Relaxed structures from a DFT study of Cu on Mo's site at the 1/2⟨111⟩ edge dislocation in Mo (Im-3m)

They can include metastable forms and reference structures, such as a clean host or a free molecule. Learned potentials proposed many of the starting structures, and made any amorphous part.

The defect in the dipole's cell (CuMo608), relaxed in PBEsol with the first 428 atoms held:
609
Lattice="39.4671 0 0 0.48 30.9928 -2.5555 0 0 7.6665" pbc="T T T"
Mo 0.737 15.525 -1.279
Mo 19.166 15.548 -1.276
Mo 3.352 15.666 -1.283
Mo 16.553 15.688 -1.271
Mo 5.978 15.79 -1.285
Mo 13.926 15.808 -1.269
Mo 8.623 15.868 -1.281
Mo 11.278 15.875 -1.274
Mo 19.305 20.083 -1.265
Mo 3.249 20.169 -1.292
Mo 16.651 20.191 -1.264
Mo 5.921 20.255 -1.288
Mo 8.605 20.305 -1.281
Mo 11.294 20.31 -1.274
Mo 13.979 20.27 -1.267
Mo 19.516 24.539 -1.283
Mo 3.116 24.606 -1.279
Mo 16.776 24.633 -1.279
Mo 5.853 24.684 -1.278
Mo 8.585 24.732 -1.278
Mo 11.314 24.739 -1.277
Mo 14.043 24.704 -1.277
Mo 39.632 28.833 -1.274
Mo 19.711 28.874 -1.284
Mo 2.982 28.958 -1.275
Mo 16.897 29.002 -1.282
Mo 5.782 29.067 -1.276
Mo 8.563 29.141 -1.276
Mo 14.105 29.103 -1.283
Mo 11.332 29.156 -1.281
Mo 7.921 9.15 -0.061
Mo 0.536 0.027 -0.001
Mo 17.433 0.123 -0.001
Mo 3.369 0.162 -0.002
Mo 6.193 0.287 -0.003
Mo 14.602 0.259 -0.001
Mo 8.998 0.365 -0.001
Mo 11.792 0.355 -0.001
Mo 26 4.092 0.002
Mo 28.751 4.053 -0.001
Mo 31.499 4.063 -0.003
Mo 34.255 4.121 -0.004
Mo 23.237 4.174 0.003
Mo 37.024 4.211 -0.005
Mo 0.342 4.321 -0.009
Mo 20.457 4.281 0.006
Mo 3.151 4.448 -0.015
Mo 17.654 4.41 0.012
Mo 6.005 4.602 -0.018
Mo 14.806 4.567 0.015
Mo 11.882 4.737 0
Mo 8.942 4.756 -0.001
Mo 26.061 8.509 -0.007
Mo 28.769 8.474 -0.003
Mo 31.477 8.481 0.001
Mo 34.185 8.527 0.005
Mo 23.36 8.578 -0.009
Mo 36.887 8.604 0.007
Mo 20.668 8.673 -0.008
Mo 39.581 8.703 0.005
Mo 2.783 8.817 0
Mo 17.996 8.785 -0.003
Mo 15.368 8.926 0.015
Mo 5.402 8.957 -0.021
Mo 10.372 9.237 0.008
Mo 23.472 13.054 -0.015
Mo 20.845 13.179 -0.012
Mo 39.395 13.207 0.009
Mo 2.541 13.349 0.006
Mo 18.233 13.32 -0.008
Mo 5.145 13.5 0.004
Mo 15.631 13.474 -0.004
Mo 7.76 13.626 0.002
Mo 13.021 13.609 -0.001
Mo 10.391 13.67 0
Mo 2.426 17.883 -0.013
Mo 18.353 17.864 0.012
Mo 5.066 17.995 -0.012
Mo 15.719 17.981 0.014
Mo 7.724 18.072 -0.007
Mo 10.396 18.096 0.002
Mo 13.065 18.064 0.01
Mo 2.286 22.367 -0.008
Mo 15.813 22.448 0.007
Mo 18.508 22.36 0.006
Mo 4.986 22.452 -0.007
Mo 7.693 22.509 -0.004
Mo 10.401 22.529 0.001
Mo 13.109 22.507 0.004
Mo 2.124 26.756 0.004
Mo 18.688 26.756 -0.007
Mo 4.898 26.854 0.002
Mo 7.657 26.924 0.001
Mo 10.407 26.95 0
Mo 13.156 26.926 -0.003
Mo 15.914 26.857 -0.004
Mo 24.531 30.783 -0.001
Mo 21.696 30.924 -0.001
Mo 38.594 30.931 -0.001
Mo 12.836 9.119 0.058
Mo 4.847 6.682 1.25
Mo 7.726 6.818 1.226
Mo 30.587 1.847 1.276
Mo 25.041 1.926 1.281
Mo 27.819 1.855 1.279
Mo 33.362 1.905 1.274
Mo 22.242 2.038 1.281
Mo 36.157 2.006 1.274
Mo 38.969 2.127 1.272
Mo 19.421 2.17 1.283
Mo 2.33 2.26 1.269
Mo 16.58 2.319 1.285
Mo 5.179 2.408 1.269
Mo 8.033 2.543 1.271
Mo 13.721 2.477 1.281
Mo 10.875 2.571 1.279
Mo 25.12 6.316 1.276
Mo 27.85 6.268 1.276
Mo 30.578 6.262 1.276
Mo 33.309 6.298 1.277
Mo 22.385 6.396 1.278
Mo 36.044 6.367 1.277
Mo 19.643 6.496 1.283
Mo 38.785 6.46 1.275
Mo 2.066 6.567 1.267
Mo 16.886 6.612 1.296
Mo 14.068 6.742 1.31
Mo 11.056 6.852 1.3
Mo 27.882 10.699 1.27
Mo 30.571 10.69 1.277
Mo 33.258 10.725 1.284
Mo 22.534 10.842 1.262
Mo 25.2 10.752 1.264
Mo 35.934 10.801 1.29
Mo 38.594 10.906 1.29
Mo 1.764 11.03 1.288
Mo 19.887 10.957 1.265
Mo 17.268 11.093 1.27
Mo 4.369 11.178 1.281
Mo 14.681 11.264 1.281
Mo 6.945 11.353 1.271
Mo 12.107 11.42 1.286
Mo 9.524 11.462 1.274
Mo 20.036 15.499 1.276
Mo 1.608 15.573 1.275
Mo 17.425 15.642 1.284
Mo 4.225 15.71 1.271
Mo 6.857 15.822 1.271
Mo 14.804 15.772 1.287
Mo 9.509 15.879 1.276
Mo 12.163 15.86 1.284
Mo 4.138 20.201 1.263
Mo 14.872 20.248 1.29
Mo 17.538 20.157 1.291
Mo 6.814 20.276 1.27
Mo 9.502 20.311 1.276
Mo 12.19 20.302 1.284
Mo 4.029 24.635 1.277
Mo 17.689 24.604 1.276
Mo 6.765 24.704 1.276
Mo 9.495 24.739 1.278
Mo 12.223 24.732 1.278
Mo 14.953 24.684 1.278
Mo 20.653 28.828 1.27
Mo 1.106 28.876 1.282
Mo 3.917 28.997 1.28
Mo 17.833 28.961 1.272
Mo 6.712 29.097 1.28
Mo 12.255 29.145 1.275
Mo 15.033 29.074 1.272
Mo 9.486 29.154 1.278
Mo 37.95 4.246 2.55
Mo 1.275 4.361 2.545
Mo 4.096 4.495 2.539
Mo 6.971 4.659 2.537
Mo 26.964 8.493 2.55
Mo 21.564 8.639 2.547
Mo 24.26 8.552 2.547
Mo 6.254 9.014 2.521
Mo 8.748 9.203 2.507
Mo 21.718 13.135 2.542
Mo 19.102 13.271 2.546
Mo 3.303 17.923 2.542
Mo 5.95 18.025 2.544
Mo 3.185 22.398 2.547
Mo 5.887 22.475 2.549
Mo 19.617 26.718 2.547
Mo 1.48 0.072 2.554
Mo 18.378 0.075 2.554
Mo 4.312 0.206 2.554
Mo 15.544 0.216 2.554
Mo 7.13 0.321 2.553
Mo 12.727 0.331 2.556
Mo 9.93 0.373 2.554
Mo 24.16 4.143 2.558
Mo 26.917 4.074 2.557
Mo 29.666 4.051 2.554
Mo 32.417 4.078 2.552
Mo 35.176 4.148 2.552
Mo 21.386 4.243 2.561
Mo 18.592 4.365 2.566
Mo 15.761 4.51 2.57
Mo 12.871 4.684 2.567
Mo 9.923 4.78 2.555
Mo 29.671 8.472 2.554
Mo 32.38 8.492 2.558
Mo 35.087 8.55 2.561
Mo 37.787 8.635 2.562
Mo 1.008 8.739 2.56
Mo 18.882 8.746 2.551
Mo 3.665 8.86 2.552
Mo 16.235 8.876 2.562
Mo 13.665 9.045 2.599
Mo 11.18 9.222 2.593
Mo 37.646 13.12 2.566
Mo 0.801 13.253 2.564
Mo 3.409 13.399 2.561
Mo 16.498 13.422 2.551
Mo 6.015 13.547 2.559
Mo 13.892 13.569 2.553
Mo 8.635 13.652 2.557
Mo 11.269 13.661 2.556
Mo 19.227 17.82 2.566
Mo 16.6 17.945 2.569
Mo 13.952 18.041 2.567
Mo 8.614 18.086 2.55
Mo 11.287 18.092 2.56
Mo 19.405 22.326 2.561
Mo 16.712 22.421 2.562
Mo 8.596 22.52 2.553
Mo 11.304 22.526 2.557
Mo 14.012 22.491 2.56
Mo 3.05 26.791 2.558
Mo 16.837 26.826 2.55
Mo 5.819 26.882 2.557
Mo 8.574 26.938 2.556
Mo 11.323 26.948 2.554
Mo 14.074 26.907 2.552
Mo 36.706 30.841 2.555
Mo 22.642 30.876 2.555
Mo 39.539 30.976 2.555
Mo 28.742 1.844 3.833
Mo 25.969 1.896 3.836
Mo 31.511 1.86 3.83
Mo 34.292 1.935 3.829
Mo 23.177 1.997 3.836
Mo 37.092 2.045 3.829
Mo 20.364 2.124 3.837
Mo 0.443 2.17 3.827
Mo 3.277 2.308 3.824
Mo 17.53 2.267 3.84
Mo 14.674 2.425 3.839
Mo 6.132 2.458 3.825
Mo 8.98 2.568 3.826
Mo 11.822 2.555 3.837
Mo 26.031 6.296 3.831
Mo 28.759 6.262 3.831
Mo 31.488 6.269 3.831
Mo 34.22 6.318 3.832
Mo 23.297 6.366 3.832
Mo 36.957 6.397 3.832
Mo 0.233 6.494 3.828
Mo 20.558 6.461 3.835
Mo 2.987 6.605 3.816
Mo 17.809 6.572 3.845
Mo 5.788 6.724 3.801
Mo 8.73 6.847 3.791
Mo 26.093 10.73 3.821
Mo 28.778 10.691 3.827
Mo 31.467 10.697 3.834
Mo 34.152 10.747 3.842
Mo 23.421 10.809 3.817
Mo 36.823 10.834 3.845
Mo 20.767 10.916 3.819
Mo 39.476 10.945 3.845
Mo 18.138 11.045 3.824
Mo 2.636 11.076 3.842
Mo 5.231 11.236 3.833
Mo 15.54 11.203 3.832
Mo 7.805 11.399 3.826
Mo 12.967 11.376 3.841
Mo 10.387 11.468 3.835
Mo 20.905 15.451 3.829
Mo 2.48 15.62 3.828
Mo 18.296 15.595 3.837
Mo 15.679 15.732 3.841
Mo 5.101 15.752 3.825
Mo 7.739 15.848 3.828
Mo 13.045 15.837 3.841
Mo 10.394 15.881 3.835
Mo 2.362 20.134 3.819
Mo 18.423 20.121 3.846
Mo 5.028 20.23 3.821
Mo 15.762 20.221 3.846
Mo 7.709 20.293 3.827
Mo 10.398 20.313 3.834
Mo 13.085 20.288 3.841
Mo 2.202 24.575 3.833
Mo 18.602 24.572 3.83
Mo 4.942 24.661 3.832
Mo 7.675 24.72 3.832
Mo 10.405 24.741 3.833
Mo 13.133 24.72 3.833
Mo 15.864 24.66 3.832
Mo 21.598 28.781 3.825
Mo 2.045 28.918 3.836
Mo 18.771 28.919 3.827
Mo 4.851 29.034 3.835
Mo 15.964 29.04 3.828
Mo 7.638 29.122 3.835
Mo 13.179 29.128 3.829
Mo 10.409 29.159 3.832
Mo 15.018 6.695 3.86
Mo 12.106 6.833 3.881
Mo 19.324 0.027 5.11
Mo 2.425 0.117 5.11
Mo 5.254 0.248 5.109
Mo 16.488 0.17 5.109
Mo 8.065 0.348 5.109
Mo 13.663 0.298 5.111
Mo 10.86 0.369 5.109
Mo 25.081 4.116 5.113
Mo 27.834 4.061 5.111
Mo 30.582 4.054 5.108
Mo 33.335 4.097 5.107
Mo 22.313 4.207 5.115
Mo 36.099 4.179 5.106
Mo 19.526 4.322 5.119
Mo 38.878 4.283 5.103
Mo 2.211 4.403 5.099
Mo 5.047 4.546 5.093
Mo 16.71 4.458 5.126
Mo 13.843 4.626 5.127
Mo 7.948 4.712 5.099
Mo 10.895 4.772 5.108
Mo 25.16 8.528 5.103
Mo 27.866 8.482 5.106
Mo 30.574 8.474 5.11
Mo 33.283 8.508 5.114
Mo 22.462 8.607 5.102
Mo 35.988 8.576 5.117
Mo 19.774 8.708 5.104
Mo 38.685 8.668 5.117
Mo 1.898 8.776 5.114
Mo 17.114 8.829 5.112
Mo 4.54 8.907 5.101
Mo 14.512 8.981 5.139
Mo 7.095 9.082 5.061
Mo 9.574 9.234 5.087
Mo 22.594 13.093 5.096
Mo 19.972 13.224 5.099
Mo 38.521 13.163 5.121
Mo 1.672 13.3 5.119
Mo 4.277 13.45 5.115
Mo 17.365 13.37 5.104
Mo 14.762 13.523 5.107
Mo 6.886 13.59 5.114
Mo 12.146 13.64 5.111
Mo 9.513 13.667 5.112
Mo 1.55 17.84 5.099
Mo 20.099 17.774 5.12
Mo 17.478 17.906 5.124
Mo 4.184 17.96 5.098
Mo 14.837 18.013 5.123
Mo 6.836 18.051 5.101
Mo 9.504 18.094 5.109
Mo 12.177 18.081 5.118
Mo 4.085 22.426 5.103
Mo 17.611 22.392 5.118
Mo 6.79 22.494 5.105
Mo 9.499 22.527 5.11
Mo 12.207 22.519 5.113
Mo 14.913 22.471 5.117
Mo 1.196 26.72 5.116
Mo 20.548 26.677 5.101
Mo 3.974 26.824 5.113
Mo 17.761 26.792 5.105
Mo 6.739 26.905 5.112
Mo 9.491 26.947 5.111
Mo 12.239 26.94 5.108
Mo 14.993 26.884 5.107
Mo 23.587 30.829 5.11
Mo 37.65 30.886 5.111
Mo 20.75 30.972 5.11
Mo 12.011 9.179 5.168
Mo 6.746 6.771 6.35
Mo 29.665 1.842 6.388
Mo 26.895 1.872 6.391
Mo 32.435 1.88 6.385
Mo 24.11 1.959 6.391
Mo 35.223 1.969 6.385
Mo 21.304 2.08 6.392
Mo 38.03 2.085 6.383
Mo 1.385 2.214 6.382
Mo 18.477 2.218 6.394
Mo 4.227 2.357 6.38
Mo 15.628 2.372 6.396
Mo 7.084 2.505 6.384
Mo 12.77 2.521 6.391
Mo 9.927 2.575 6.386
Mo 24.209 6.34 6.387
Mo 26.94 6.28 6.386
Mo 29.668 6.26 6.387
Mo 32.398 6.281 6.387
Mo 35.132 6.341 6.387
Mo 21.472 6.427 6.389
Mo 37.871 6.428 6.387
Mo 1.149 6.53 6.381
Mo 18.727 6.533 6.397
Mo 3.913 6.644 6.367
Mo 15.956 6.653 6.412
Mo 13.098 6.794 6.433
Mo 9.837 6.851 6.375
Mo 26.987 10.712 6.378
Mo 29.674 10.688 6.385
Mo 32.363 10.709 6.392
Mo 24.31 10.779 6.374
Mo 35.044 10.772 6.399
Mo 21.649 10.878 6.373
Mo 37.71 10.868 6.401
Mo 0.888 10.987 6.401
Mo 19.011 11 6.377
Mo 3.505 11.125 6.396
Mo 16.403 11.146 6.383
Mo 6.089 11.297 6.385
Mo 13.826 11.325 6.396
Mo 8.665 11.438 6.381
Mo 11.248 11.452 6.396
Mo 29.689 19.534 -1.28
Mo 27.123 19.647 -1.296
Mo 32.256 19.621 -1.293
Mo 24.55 19.812 -1.28
Mo 34.843 19.762 -1.276
Mo 37.437 19.927 -1.286
Mo 21.942 19.956 -1.271
Mo 0.597 20.057 -1.291
Mo 31.242 24.046 -1.28
Mo 27.906 24.176 -1.334
Mo 25.042 24.31 -1.311
Mo 22.262 24.427 -1.292
Mo 37.078 24.397 -1.261
Mo 39.839 24.51 -1.274
Mo 28.252 28.44 -1.285
Mo 31.084 28.416 -1.275
Mo 33.926 28.527 -1.272
Mo 25.396 28.581 -1.285
Mo 22.542 28.734 -1.287
Mo 36.787 28.69 -1.272
Mo 34.271 24.276 -1.233
Mo 28.942 21.791 -0.128
Mo 28.784 12.912 -0.006
Mo 31.456 12.915 0.002
Mo 26.119 12.961 -0.013
Mo 34.121 12.976 0.01
Mo 36.768 13.079 0.012
Mo 28.806 17.346 -0.002
Mo 26.191 17.449 -0.001
Mo 31.442 17.35 -0.001
Mo 34.053 17.461 -0.005
Mo 23.583 17.587 0.002
Mo 36.664 17.601 -0.005
Mo 20.974 17.73 0.008
Mo 39.271 17.749 -0.01
Mo 26.447 21.976 -0.049
Mo 33.825 21.976 0.049
Mo 23.853 22.129 -0.012
Mo 36.409 22.141 0.005
Mo 21.195 22.252 0.003
Mo 39.064 22.266 -0.004
Mo 30.131 26.191 -0.007
Mo 27.187 26.33 -0.014
Mo 33.053 26.304 0.009
Mo 24.303 26.497 -0.02
Mo 35.965 26.502 0.017
Mo 21.48 26.635 -0.012
Mo 38.794 26.641 0.009
Mo 30.144 30.621 -0.001
Mo 27.349 30.67 -0.003
Mo 32.937 30.672 0.001
Mo 35.756 30.791 0
Mo 31.353 21.779 0.06
Mo 28.968 24.129 1.235
Mo 25.993 24.268 1.239
Mo 27.909 15.144 1.271
Mo 30.564 15.127 1.277
Mo 25.271 15.236 1.269
Mo 33.216 15.176 1.282
Mo 35.846 15.291 1.283
Mo 22.65 15.361 1.272
Mo 38.464 15.429 1.279
Mo 30.557 19.534 1.278
Mo 27.984 19.605 1.265
Mo 33.135 19.646 1.284
Mo 25.41 19.752 1.271
Mo 35.706 19.82 1.276
Mo 22.816 19.911 1.282
Mo 20.189 20.043 1.288
Mo 38.31 19.973 1.267
Mo 1.478 20.097 1.264
Mo 32.306 24.153 1.322
Mo 35.21 24.317 1.308
Mo 23.185 24.386 1.256
Mo 38.002 24.436 1.29
Mo 1.286 24.543 1.279
Mo 20.43 24.501 1.271
Mo 29.2 28.419 1.272
Mo 32.026 28.441 1.283
Mo 26.352 28.527 1.272
Mo 34.879 28.58 1.282
Mo 23.491 28.684 1.268
Mo 37.738 28.74 1.284
Mo 27.007 12.94 2.544
Mo 24.354 13.023 2.541
Mo 37.533 17.652 2.549
Mo 0.677 17.795 2.544
Mo 29.738 21.776 2.538
Mo 27.274 21.902 2.479
Mo 24.725 22.083 2.54
Mo 0.492 22.301 2.548
Mo 28.186 26.26 2.548
Mo 25.256 26.444 2.535
Mo 22.416 26.59 2.54
Mo 29.676 12.906 2.553
Mo 32.347 12.931 2.56
Mo 35.007 13.005 2.566
Mo 29.682 17.338 2.554
Mo 27.065 17.413 2.555
Mo 32.316 17.371 2.554
Mo 24.451 17.537 2.557
Mo 34.928 17.502 2.552
Mo 21.845 17.684 2.562
Mo 34.671 22.038 2.583
Mo 22.085 22.215 2.554
Mo 37.289 22.186 2.557
Mo 31.109 26.202 2.564
Mo 34.043 26.383 2.57
Mo 36.913 26.552 2.57
Mo 39.729 26.682 2.562
Mo 28.284 30.644 2.554
Mo 31.075 30.627 2.554
Mo 25.473 30.742 2.553
Mo 33.875 30.708 2.556
Mo 32.158 21.829 2.681
Mo 28.793 15.132 3.826
Mo 31.448 15.136 3.835
Mo 26.148 15.201 3.824
Mo 34.094 15.213 3.839
Mo 23.522 15.318 3.826
Mo 36.721 15.336 3.837
Mo 39.335 15.477 3.833
Mo 28.859 19.583 3.843
Mo 31.426 19.555 3.83
Mo 26.272 19.699 3.824
Mo 33.993 19.699 3.843
Mo 23.685 19.865 3.835
Mo 36.57 19.877 3.828
Mo 21.067 20 3.842
Mo 39.186 20.016 3.821
Mo 26.955 24.226 3.773
Mo 24.113 24.348 3.808
Mo 21.346 24.465 3.823
Mo 38.922 24.475 3.84
Mo 30.143 28.409 3.831
Mo 27.302 28.482 3.826
Mo 32.975 28.477 3.838
Mo 24.442 28.633 3.824
Mo 35.835 28.638 3.839
Mo 38.684 28.786 3.839
Mo 30.086 24.051 3.857
Mo 33.315 24.21 3.883
Mo 36.153 24.358 3.857
Mo 28.116 21.881 5.011
Mo 27.895 12.924 5.103
Mo 30.567 12.909 5.11
Mo 25.236 12.991 5.097
Mo 33.235 12.951 5.118
Mo 35.888 13.042 5.122
Mo 30.562 17.333 5.109
Mo 27.931 17.369 5.107
Mo 33.19 17.406 5.112
Mo 25.319 17.492 5.11
Mo 22.713 17.636 5.115
Mo 35.797 17.551 5.108
Mo 38.402 17.702 5.102
Cu 30.558 21.68 5.138
Mo 25.597 22.033 5.082
Mo 35.535 22.091 5.124
Mo 22.972 22.174 5.107
Mo 38.175 22.227 5.108
Mo 1.385 22.335 5.105
Mo 20.304 22.288 5.114
Mo 29.157 26.211 5.108
Mo 32.086 26.243 5.121
Mo 26.219 26.388 5.088
Mo 35.006 26.444 5.127
Mo 23.357 26.545 5.094
Mo 37.856 26.598 5.123
Mo 29.215 30.627 5.109
Mo 32.004 30.645 5.111
Mo 26.413 30.702 5.109
Mo 34.814 30.746 5.111
Mo 32.992 21.939 5.196
Mo 29.679 15.126 6.385
Mo 27.029 15.173 6.38
Mo 32.333 15.153 6.393
Mo 34.973 15.248 6.395
Mo 24.396 15.275 6.381
Mo 21.779 15.407 6.384
Mo 37.592 15.383 6.392
